Relaxed crystal structures

KIrP (Cmce), relaxed in r2SCAN+rVV10:
{"group": "Cmce", "cell": {"a": 10.474, "b": 7.518, "c": 7.518}, "sites": [["K", "8d", 0.1942, 0, 0], ["Ir", "8f", 0, 0.1292, 0.3707], ["P", "8f", 0, 0.1663, 0.6662]]}

SrAuP (P63/mmc), relaxed in r2SCAN+rVV10:
{"group": "P6_3/mmc", "cell": {"a": 4.33, "c": 8.41}, "sites": [["Sr", "2a", 0, 0, 0], ["Au", "2c", "1/3", "2/3", 0.25], ["P", "2d", "1/3", "2/3", 0.75]]}

HfMoP (P-62m), relaxed in r2SCAN+rVV10:
{"group": "P-62m", "cell": {"a": 6.888, "c": 3.395}, "sites": [["Hf", "3f", 0.4029, 0, 0], ["Mo", "3g", 0.7469, 0, 0.5], ["P", "1a", 0, 0, 0], ["P", "2d", "1/3", "2/3", 0.5]]}

TiVP (Pnma), relaxed in r2SCAN+rVV10:
{"group": "Pnma", "cell": {"a": 6.32, "b": 3.332, "c": 7.619}, "sites": [["Ti", "4c", 0.0439, 0.25, 0.1676], ["V", "4c", 0.1329, 0.25, 0.5593], ["P", "4c", 0.2533, 0.25, 0.8601]]}

TiVP (Pnma), relaxed in r2SCAN+rVV10:
{"group": "Pnma", "cell": {"a": 6.182, "b": 3.333, "c": 7.893}, "sites": [["V", "4c", 0.0401, 0.25, 0.1785], ["Ti", "4c", 0.146, 0.25, 0.565], ["P", "4c", 0.2476, 0.25, 0.8621]]}

ZrTaP (Pnma), relaxed in r2SCAN+rVV10:
{"group": "Pnma", "cell": {"a": 6.871, "b": 3.554, "c": 8.276}, "sites": [["Zr", "4c", 0.0326, 0.25, 0.1687], ["Ta", "4c", 0.1395, 0.25, 0.5598], ["P", "4c", 0.2632, 0.25, 0.857]]}

KRuP (P4/nmm), relaxed in r2SCAN+rVV10:
{"group": "P4/nmm", "origin": 2, "cell": {"a": 4.017, "c": 10.07}, "sites": [["K", "2c", 0.25, 0.25, 0.2844], ["Ru", "2a", 0.75, 0.25, 0], ["P", "2c", 0.25, 0.25, 0.8865]]}
